Relaxed point defects in SnZn26Te27 (P3m1)

Each is one defect in a periodic cell, named by the atoms that it adds and removes. Nearby atoms may have rearranged, and its site needn't be the most stable one. Unless it was free, the lattice is the bulk crystal's, which may come from another functional.

One Te vacancy (SnTe26Zn26, charge -1, atomic moments summing to 0.5 μB), loosely relaxed in r2SCAN+rVV10:
53
Lattice="0 0 -10.5421 -6.4837 -11.2302 0 -12.9675 0 0" pbc="T T T"
Zn -10.869 -11.172 -10.505
Zn -8.725 -7.441 -10.499
Zn -10.822 -3.683 -10.516
Zn -8.707 -0.022 -10.523
Te -12.918 -0.028 -8.138
Te -12.848 -7.554 -7.876
Te -17.234 -7.526 -7.904
Te -15.069 -3.769 -7.903
Te -6.408 -3.786 -7.907
Te -10.734 -3.75 -7.875
Te -8.617 -0.06 -7.881
Te -10.718 -11.209 -7.828
Te -8.622 -7.585 -7.823
Zn -15.056 -8.77 -7.076
Zn -12.901 -5.033 -7.074
Zn -6.396 -8.907 -7.044
Zn -8.571 -5.047 -7.041
Zn -4.236 -5.04 -6.999
Zn -6.41 -1.28 -7.046
Zn -10.879 -1.211 -7.014
Zn -1.973 -1.235 -7.049
Zn -10.754 -8.765 -6.697
Te -14.896 -8.772 -4.44
Te -6.376 -8.745 -4.407
Te -12.821 -5.157 -4.434
Te -8.517 -4.996 -4.396
Te -6.43 -1.358 -4.398
Te -10.794 -1.256 -4.362
Te -2.101 -1.299 -4.412
Te -4.205 -5.046 -4.342
Zn -10.549 -8.895 -3.903
Zn -12.759 -10.11 -3.576
Zn -10.596 -6.359 -3.585
Zn -17.066 -9.883 -3.536
Zn -15.002 -6.306 -3.495
Zn -6.379 -6.289 -3.49
Zn -12.94 -2.712 -3.53
Zn -8.636 -2.506 -3.507
Zn -4.218 -2.536 -3.498
Sn -6.923 -10.96 -2.318
Te -9.271 -9.601 -1.38
Te -17.283 -9.965 -0.891
Te -13.064 -10.011 -0.895
Te -15.083 -6.259 -0.859
Te -10.835 -6.147 -0.899
Te -12.963 -2.497 -0.883
Te -8.612 -2.52 -0.863
Te -6.483 -6.28 -0.837
Te -4.284 -2.464 -0.847
Zn -17.239 -7.512 -0.009
Zn -12.905 -7.521 -0.003
Zn -15.07 -3.755 -0.01
Zn -6.431 -3.766 -0.009

One Zn vacancy (SnTe27Zn25, charge -1, atomic moments summing to 0.6 μB), loosely relaxed in r2SCAN+rVV10:
53
Lattice="0 0 -10.5421 -6.4837 -11.2302 0 -12.9675 0 0" pbc="T T T"
Zn -10.82 -3.685 -10.525
Zn -6.48 -3.735 -10.537
Zn -8.703 -0.005 -10.536
Zn -8.656 -7.383 -10.432
Zn -4.413 -0.03 -10.437
Te -19.448 -11.228 -8.156
Te -12.96 -7.487 -7.994
Te -4.346 -7.505 -7.901
Te -10.796 -3.715 -7.888
Te -6.479 -3.741 -7.898
Te -2.151 -3.711 -7.902
Te -8.659 -0.015 -7.897
Te -8.631 -7.495 -7.829
Te -4.3 -0.002 -7.833
Zn -15.103 -8.723 -7.106
Zn -12.957 -5.011 -7.105
Zn -6.484 -8.891 -7.026
Zn -10.848 -8.705 -6.962
Zn -8.634 -4.995 -7.003
Zn -4.298 -4.999 -7.047
Zn -10.915 -1.174 -7.042
Zn -6.465 -1.241 -7.006
Zn -2.021 -1.163 -7.027
Te -14.949 -8.721 -4.473
Te -12.89 -5.158 -4.47
Te -10.575 -8.859 -4.405
Te -8.62 -5.011 -4.367
Te -4.295 -5.006 -4.397
Te -10.788 -1.259 -4.393
Te -6.448 -1.25 -4.37
Te -6.388 -8.791 -4.347
Te -2.052 -1.313 -4.35
Zn -17.068 -9.896 -3.605
Zn -12.767 -9.939 -3.557
Zn -10.736 -6.419 -3.55
Zn -12.916 -2.737 -3.6
Zn -15.098 -6.257 -3.546
Zn -6.449 -6.284 -3.521
Zn -8.618 -2.501 -3.532
Zn -4.259 -2.493 -3.526
Sn -6.969 -10.95 -2.195
Te -17.305 -9.941 -0.957
Te -9.103 -9.709 -0.972
Te -12.999 -2.504 -0.955
Te -13.044 -10.001 -0.895
Te -15.136 -6.232 -0.905
Te -10.825 -6.159 -0.888
Te -6.497 -6.227 -0.871
Te -8.647 -2.492 -0.881
Te -4.33 -2.481 -0.878
Zn -12.951 -7.492 -0.074
Zn -4.329 -7.479 -0.01
Zn -2.165 -3.732 -0.009

One Sn vacancy (Te27Zn26, charge -1, atomic moments summing to 0.7 μB), relaxed in r2SCAN+rVV10:
53
Lattice="0 0 -10.5421 -6.4837 -11.2302 0 -12.9675 0 0" pbc="T T T"
Te -0.012 -0.002 -8.11
Te -12.979 -7.484 -7.931
Te -8.635 -7.496 -7.925
Te -4.343 -7.5 -7.943
Te -10.81 -3.726 -7.924
Te -6.482 -3.744 -7.932
Te -2.164 -3.728 -7.937
Te -8.67 -0.014 -7.933
Te -4.311 -0.006 -7.927
Zn -6.469 -8.854 -7.052
Zn -15.144 -8.744 -7.061
Zn -10.801 -8.738 -7.063
Zn -12.969 -4.977 -7.058
Zn -8.646 -4.995 -7.057
Zn -4.299 -5.005 -7.063
Zn -6.481 -1.233 -7.06
Zn -2.054 -1.198 -7.051
Zn -10.911 -1.182 -7.045
Te -6.483 -8.755 -4.408
Te -15.146 -8.742 -4.413
Te -10.816 -8.73 -4.411
Te -12.97 -4.981 -4.407
Te -8.64 -4.991 -4.409
Te -4.319 -4.993 -4.413
Te -6.485 -1.25 -4.411
Te -10.82 -1.239 -4.404
Te -2.147 -1.239 -4.406
Zn -12.974 -9.977 -3.533
Zn -8.649 -9.976 -3.472
Zn -6.472 -6.265 -3.537
Zn -15.113 -6.248 -3.535
Zn -10.805 -6.234 -3.534
Zn -8.659 -2.484 -3.532
Zn -4.295 -2.485 -3.534
Zn -17.283 -9.981 -3.429
Zn -12.96 -2.495 -3.445
Te -12.984 -9.989 -0.894
Te -8.593 -10.008 -0.875
Te -6.469 -6.251 -0.897
Te -15.139 -6.241 -0.898
Te -10.809 -6.227 -0.893
Te -8.65 -2.486 -0.891
Te -4.307 -2.495 -0.894
Te -12.969 -2.366 -0.853
Te -17.458 -10.076 -0.846
Zn -15.217 -11.17 -0.052
Zn -17.255 -7.605 -0.069
Zn -15.032 -3.726 -0.06
Zn -10.757 -11.201 -0.041
Zn -12.968 -7.488 -0.037
Zn -8.627 -7.529 -0.035
Zn -10.858 -3.694 -0.036
Zn -6.47 -3.745 -0.038

One interstitial Te atom (SnTe28Zn26, charge -3, atomic moments summing to 0.5 μB), loosely relaxed in r2SCAN+rVV10:
55
Lattice="0 0 -10.5421 -6.4837 -11.2302 0 -12.9675 0 0" pbc="T T T"
Zn -6.315 -3.704 -10.515
Zn -4.589 -0.095 -10.512
Zn -8.855 -0.117 -10.33
Zn -5.388 -8.203 -10.245
Te -7.732 -9.471 -10.039
Te -12.968 -7.423 -8.102
Te -10.632 -11.135 -7.959
Te -17.17 -7.491 -7.98
Te -15.042 -3.77 -8.032
Te -10.721 -3.742 -7.896
Te -6.34 -3.637 -7.87
Te -8.47 -7.124 -7.804
Te -12.649 -0.102 -7.798
Te -8.566 -0.041 -7.738
Zn -10.674 -8.501 -7.465
Zn -1.917 -1.259 -7.205
Zn -6.354 -8.765 -7.117
Zn -12.896 -4.987 -7.078
Zn -4.21 -4.994 -7.09
Zn -15.02 -8.72 -7.015
Zn -6.277 -1.128 -6.992
Zn -8.541 -4.738 -6.867
Zn -10.678 -1.349 -6.775
Te -10.763 -8.516 -4.893
Te -2.086 -1.318 -4.592
Te -6.317 -8.627 -4.489
Te -4.179 -4.986 -4.46
Te -14.853 -8.746 -4.413
Te -12.888 -4.968 -4.446
Te -8.534 -4.841 -4.268
Te -6.353 -1.221 -4.345
Te -10.7 -1.235 -4.199
Zn -8.597 -9.895 -4.041
Zn -17.057 -9.846 -3.572
Zn -10.704 -6.217 -3.622
Zn -6.352 -6.17 -3.57
Zn -15 -6.279 -3.518
Zn -12.916 -2.527 -3.455
Zn -4.197 -2.492 -3.532
Zn -12.348 -10.071 -3.295
Zn -8.513 -2.373 -3.326
Te -10.088 -9.906 -1.853
Sn -7.204 -11.017 -1.782
Te -17.28 -10.169 -0.993
Te -15.353 -6.37 -0.959
Te -10.914 -6.31 -0.975
Te -6.456 -6.113 -0.952
Te -4.181 -2.529 -0.891
Te -13.33 -10.08 -0.751
Te -12.878 -2.593 -0.814
Te -8.568 -2.563 -0.723
Zn -13.177 -7.508 -0.178
Zn -14.995 -3.946 -0.149
Zn -8.686 -7.153 -0.004
Zn -10.771 -3.879 -0.03

Te in place of one Zn atom (SnTe28Zn25, charge +4), relaxed in r2SCAN+rVV10:
54
Lattice="0 0 -10.5421 -6.4837 -11.2302 0 -12.9675 0 0" pbc="T T T"
Zn -13.006 -7.388 -10.504
Zn -4.372 -7.2 -10.501
Zn -10.807 -3.823 -10.52
Zn -6.332 -3.826 -10.501
Zn -2.219 -3.786 -10.539
Zn -4.3 -0.14 -10.493
Te -8.681 -7.476 -7.963
Te -10.781 -11.216 -7.916
Te -12.945 -7.478 -7.919
Te -4.313 -7.469 -7.937
Te -15.12 -3.76 -7.945
Te -10.81 -3.773 -7.936
Te -6.474 -3.788 -7.92
Te -19.437 -11.21 -7.818
Te -8.548 -0.014 -7.69
Zn -10.799 -8.727 -7.052
Zn -15.108 -8.613 -7.055
Zn -6.504 -8.604 -7.111
Zn -12.977 -4.989 -7.056
Zn -8.64 -5.003 -7.074
Zn -10.773 -1.345 -7.057
Zn -2.209 -1.315 -7.064
Zn -4.298 -4.984 -7.05
Zn -6.31 -1.364 -7.008
Te -6.549 -8.689 -4.503
Te -8.667 -5.01 -4.452
Te -15.141 -8.723 -4.434
Te -10.825 -8.731 -4.417
Te -12.974 -5.012 -4.438
Te -4.321 -4.996 -4.439
Te -6.464 -1.276 -4.402
Te -2.175 -1.262 -4.447
Te -10.81 -1.244 -4.432
Zn -17.354 -9.946 -3.804
Zn -12.986 -10.006 -3.689
Zn -8.654 -10.003 -3.69
Zn -12.987 -2.518 -3.702
Zn -8.635 -2.523 -3.679
Zn -15.139 -6.213 -3.593
Zn -10.814 -6.231 -3.591
Zn -6.481 -6.2 -3.617
Zn -4.303 -2.536 -3.57
Te -17.524 -9.611 -1.134
Te -12.786 -9.905 -0.979
Te -8.815 -9.913 -0.996
Te -10.844 -6.265 -0.953
Te -15.13 -6.235 -0.956
Te -6.547 -6.214 -0.978
Te -8.558 -2.793 -0.989
Te -12.973 -2.626 -1.005
Te -4.304 -2.526 -0.941
Sn -6.547 -11.226 -0.066
Zn -8.665 -7.399 -0.013
Te -8.628 -0.066 -0.025

Te in place of one Zn atom (SnTe28Zn25, charge +2), loosely relaxed in r2SCAN+rVV10:
54
Lattice="0 0 -10.5421 -6.4837 -11.2302 0 -12.9675 0 0" pbc="T T T"
Zn -8.709 -7.184 -10.47
Zn -10.763 -3.76 -10.536
Zn -8.612 -0.043 -10.528
Zn -4.644 -0.124 -10.449
Te -17.267 -7.461 -7.975
Te -12.969 -7.47 -7.994
Te -2.172 -3.75 -7.968
Te -6.5 -3.736 -7.962
Te -12.934 -0.006 -8.039
Te -15.13 -11.215 -7.926
Te -10.911 -11.22 -7.857
Te -8.698 -7.4 -7.872
Te -10.82 -3.734 -7.933
Zn -6.511 -8.686 -7.286
Zn -2.203 -1.216 -7.287
Zn -15.095 -8.713 -7.116
Zn -12.967 -5.003 -7.115
Zn -4.35 -4.967 -7.083
Zn -10.767 -1.259 -7.082
Zn -10.855 -8.694 -7.009
Zn -8.64 -4.921 -7.012
Zn -6.537 -1.292 -7.002
Te -6.202 -8.632 -4.622
Te -2.111 -1.532 -4.613
Te -15.022 -8.696 -4.49
Te -12.946 -5.094 -4.49
Te -10.736 -8.774 -4.423
Te -8.677 -4.975 -4.4
Te -4.327 -4.984 -4.442
Te -10.815 -1.24 -4.444
Te -6.524 -1.233 -4.393
Zn -17.105 -9.974 -3.667
Zn -12.878 -2.651 -3.671
Zn -12.882 -9.942 -3.608
Zn -10.8 -6.33 -3.611
Zn -15.132 -6.23 -3.593
Zn -6.513 -6.165 -3.567
Zn -4.408 -2.504 -3.56
Zn -8.658 -2.495 -3.547
Te -7.92 -10.396 -3.15
Te -13.052 -9.959 -0.961
Te -17.146 -9.856 -1.002
Te -15.124 -6.226 -0.963
Te -10.872 -6.189 -0.965
Te -13.004 -2.671 -1.006
Te -6.511 -6.233 -0.94
Te -8.681 -2.484 -0.916
Te -4.362 -2.496 -0.932
Sn -6.573 -11.167 -0.451
Te -9.029 -9.791 -0.411
Zn -12.968 -7.486 -0.054
Zn -6.529 -3.739 -0.05
Zn -4.325 -7.359 -0.035
Zn -2.264 -3.779 -0.03

Te in place of one Sn atom (Te28Zn26, charge +2), relaxed in r2SCAN+rVV10:
54
Lattice="0 0 -10.5421 -6.4837 -11.2302 0 -12.9675 0 0" pbc="T T T"
Zn -4.374 -7.335 -10.45
Zn -6.484 -3.742 -10.526
Zn -4.41 -0.092 -10.474
Zn -8.598 -7.347 -10.444
Zn -10.646 -3.808 -10.437
Zn -2.328 -3.781 -10.444
Zn -8.512 -0.116 -10.439
Te -6.486 -11.219 -8.16
Te -12.967 -7.488 -7.968
Te -8.625 -7.489 -7.859
Te -4.341 -7.492 -7.866
Te -10.805 -3.716 -7.853
Te -6.484 -3.744 -7.914
Te -2.168 -3.723 -7.861
Te -8.663 -0.019 -7.855
Te -4.308 -0.013 -7.878
Zn -6.48 -8.864 -7.077
Zn -15.11 -8.728 -7.113
Zn -10.815 -8.729 -7.108
Zn -12.966 -5.012 -7.11
Zn -10.935 -1.168 -7.082
Zn -2.039 -1.173 -7.09
Zn -8.634 -4.982 -7.032
Zn -4.327 -4.989 -7.039
Zn -6.476 -1.258 -7.039
Te -15.071 -8.695 -4.468
Te -10.87 -8.704 -4.458
Te -12.984 -5.078 -4.462
Te -6.485 -8.726 -4.409
Te -8.656 -4.985 -4.4
Te -4.336 -4.986 -4.407
Te -10.823 -1.252 -4.403
Te -6.502 -1.25 -4.407
Te -2.175 -1.245 -4.415
Zn -17.198 -9.921 -3.675
Zn -8.728 -9.923 -3.671
Zn -12.985 -2.619 -3.691
Zn -12.968 -10.007 -3.551
Zn -6.492 -6.225 -3.561
Zn -8.644 -2.5 -3.556
Zn -4.338 -2.496 -3.566
Zn -15.166 -6.228 -3.549
Zn -10.789 -6.232 -3.542
Te -12.937 -0.039 -1.572
Te -12.974 -9.98 -0.906
Te -17.06 -9.852 -0.934
Te -8.853 -9.845 -0.95
Te -10.805 -6.266 -0.892
Te -15.131 -6.247 -0.908
Te -6.489 -6.211 -0.917
Te -12.972 -2.797 -0.945
Te -8.632 -2.512 -0.91
Te -4.35 -2.503 -0.922
Zn -12.967 -7.495 -0.025

Te in place of one Sn atom (Te28Zn26, charge +1, atomic moments summing to 0.6 μB), loosely relaxed in r2SCAN+rVV10:
54
Lattice="0 0 -10.5421 -6.4837 -11.2302 0 -12.9675 0 0" pbc="T T T"
Zn -4.349 -7.399 -10.52
Zn -8.664 -7.345 -10.514
Zn -10.661 -3.824 -10.502
Zn -2.234 -3.788 -10.539
Zn -8.545 -0.079 -10.507
Zn -4.424 -0.032 -10.533
Te -12.974 -7.487 -8.003
Te -8.644 -7.476 -7.912
Te -4.332 -7.484 -7.917
Te -10.797 -3.747 -7.907
Te -6.482 -3.741 -7.945
Te -2.17 -3.742 -7.926
Te -8.644 -0.007 -7.909
Te -4.33 -0.006 -7.923
Te -0.006 0 -7.828
Zn -15.11 -8.722 -7.113
Zn -10.825 -8.725 -7.118
Zn -12.97 -5.015 -7.119
Zn -4.329 -4.984 -7.056
Zn -6.485 -8.721 -7.033
Zn -8.625 -4.984 -7.044
Zn -10.796 -1.255 -7.042
Zn -6.478 -1.259 -7.047
Zn -2.173 -1.255 -7.033
Te -15.1 -8.716 -4.486
Te -10.853 -8.714 -4.494
Te -12.976 -5.036 -4.492
Te -6.496 -8.739 -4.388
Te -8.64 -4.991 -4.414
Te -4.329 -4.989 -4.423
Te -10.801 -1.257 -4.403
Te -6.482 -1.253 -4.417
Te -2.159 -1.239 -4.383
Zn -17.248 -9.962 -3.668
Zn -12.961 -2.556 -3.655
Zn -12.967 -9.99 -3.582
Zn -8.709 -9.945 -3.612
Zn -15.136 -6.236 -3.584
Zn -10.802 -6.238 -3.593
Zn -6.479 -6.234 -3.556
Zn -8.627 -2.504 -3.556
Zn -4.323 -2.501 -3.561
Te -17.002 -9.852 -1.013
Te -9.015 -9.732 -0.99
Te -12.9 -2.901 -1.01
Te -13.001 -9.979 -0.94
Te -15.155 -6.249 -0.941
Te -10.836 -6.238 -0.948
Te -6.494 -6.228 -0.915
Te -8.611 -2.516 -0.914
Te -4.311 -2.48 -0.922
Te -0.019 -0.031 -0.698
Zn -12.984 -7.486 -0.071
Zn -6.447 -3.742 -0.028

Zn in place of one Te atom (SnTe26Zn27, charge +4), relaxed in r2SCAN+rVV10:
54
Lattice="0 0 -10.5421 -6.4837 -11.2302 0 -12.9675 0 0" pbc="T T T"
Sn -12.965 -0.077 -10.278
Zn -12.999 -2.119 -8.548
Te -15.094 -11.098 -8.002
Te -10.844 -11.125 -8.008
Te -12.979 -7.499 -7.968
Te -8.718 -7.43 -7.993
Te -4.281 -7.414 -7.977
Te -15.084 -3.711 -8.021
Te -10.883 -3.685 -8.026
Te -6.501 -3.628 -7.998
Zn -6.486 -1.151 -7.067
Zn -15.126 -8.656 -6.984
Zn -10.834 -8.68 -6.995
Zn -12.965 -5.1 -7.014
Zn -8.465 -5.014 -7.001
Zn -4.52 -4.991 -6.997
Zn -6.498 -8.119 -6.893
Zn -10.253 -1.426 -6.874
Zn -2.682 -1.423 -6.892
Te -6.486 -1.196 -4.46
Te -15.127 -8.703 -4.386
Te -10.812 -8.715 -4.397
Te -6.488 -8.695 -4.404
Te -12.971 -5.041 -4.435
Te -8.665 -4.942 -4.426
Te -4.312 -4.938 -4.425
Te -10.8 -1.211 -4.402
Te -2.157 -1.216 -4.416
Zn -12.959 -2.538 -3.815
Zn -12.966 -9.966 -3.565
Zn -17.285 -9.932 -3.621
Zn -8.646 -9.94 -3.622
Zn -15.151 -6.22 -3.555
Zn -10.781 -6.235 -3.562
Zn -6.483 -6.166 -3.573
Zn -8.591 -2.461 -3.558
Zn -4.364 -2.454 -3.575
Te -12.978 -2.595 -1.129
Te -6.486 -6.2 -0.953
Te -4.352 -2.476 -0.956
Te -12.965 -9.951 -0.946
Te -8.684 -9.962 -0.933
Te -17.256 -9.945 -0.921
Te -15.13 -6.254 -0.93
Te -10.815 -6.268 -0.937
Te -8.633 -2.469 -0.943
Zn -10.747 -3.774 -0.196
Zn -2.234 -3.761 -0.186
Zn -12.97 -7.485 -0.059
Zn -8.614 -7.417 -0.091
Zn -4.354 -7.405 -0.068
Zn -6.492 -3.73 -0.09
Zn -8.584 -0.009 -0.085
Zn -4.376 -0.02 -0.092

Zn in place of one Te atom (SnTe26Zn27, charge -1, atomic moments summing to 0.5 μB), relaxed in r2SCAN+rVV10:
54
Lattice="0 0 -10.5421 -6.4837 -11.2302 0 -12.9675 0 0" pbc="T T T"
Zn -10.806 -3.615 -10.465
Zn -8.739 -0.045 -10.491
Zn -8.607 -7.317 -10.421
Zn -4.435 -0.125 -10.44
Te -12.935 -0.016 -8.168
Te -12.941 -7.499 -8.105
Te -17.25 -7.53 -7.95
Te -15.071 -3.764 -7.948
Te -6.439 -3.775 -7.914
Te -4.275 -0.077 -7.863
Te -8.642 -0.049 -7.865
Te -8.584 -7.512 -7.841
Te -10.752 -3.709 -7.847
Zn -6.418 -8.893 -7.065
Zn -10.824 -8.766 -7.103
Zn -15.042 -8.739 -7.148
Zn -12.909 -5.055 -7.143
Zn -4.252 -5.033 -7.092
Zn -1.985 -1.231 -7.075
Zn -8.599 -5.021 -7.011
Zn -6.444 -1.279 -7.01
Zn -10.915 -1.174 -7.002
Zn -11.139 -8.536 -4.822
Te -14.839 -8.773 -4.498
Te -12.784 -5.223 -4.49
Te -4.222 -5.048 -4.454
Te -6.354 -8.742 -4.428
Te -8.558 -5.013 -4.369
Te -10.791 -1.258 -4.36
Te -6.417 -1.323 -4.369
Te -2.084 -1.33 -4.437
Zn -17.027 -9.858 -3.591
Zn -15.029 -6.296 -3.613
Zn -6.374 -6.276 -3.56
Zn -12.937 -2.778 -3.588
Zn -4.212 -2.567 -3.569
Zn -12.713 -10.08 -3.487
Zn -8.62 -2.51 -3.514
Zn -10.594 -6.412 -3.446
Zn -10.622 -8.802 -2.498
Sn -6.844 -11.016 -2.369
Te -15.12 -6.244 -0.997
Te -17.247 -9.955 -0.943
Te -6.438 -6.25 -0.91
Te -12.953 -2.535 -0.936
Te -8.604 -2.514 -0.869
Te -4.277 -2.536 -0.919
Te -13.042 -10.054 -0.831
Te -8.967 -9.79 -0.782
Te -10.784 -6.112 -0.793
Zn -12.968 -7.48 -0.148
Zn -17.231 -7.503 -0.043
Zn -15.064 -3.78 -0.042
Zn -6.431 -3.767 -0.014
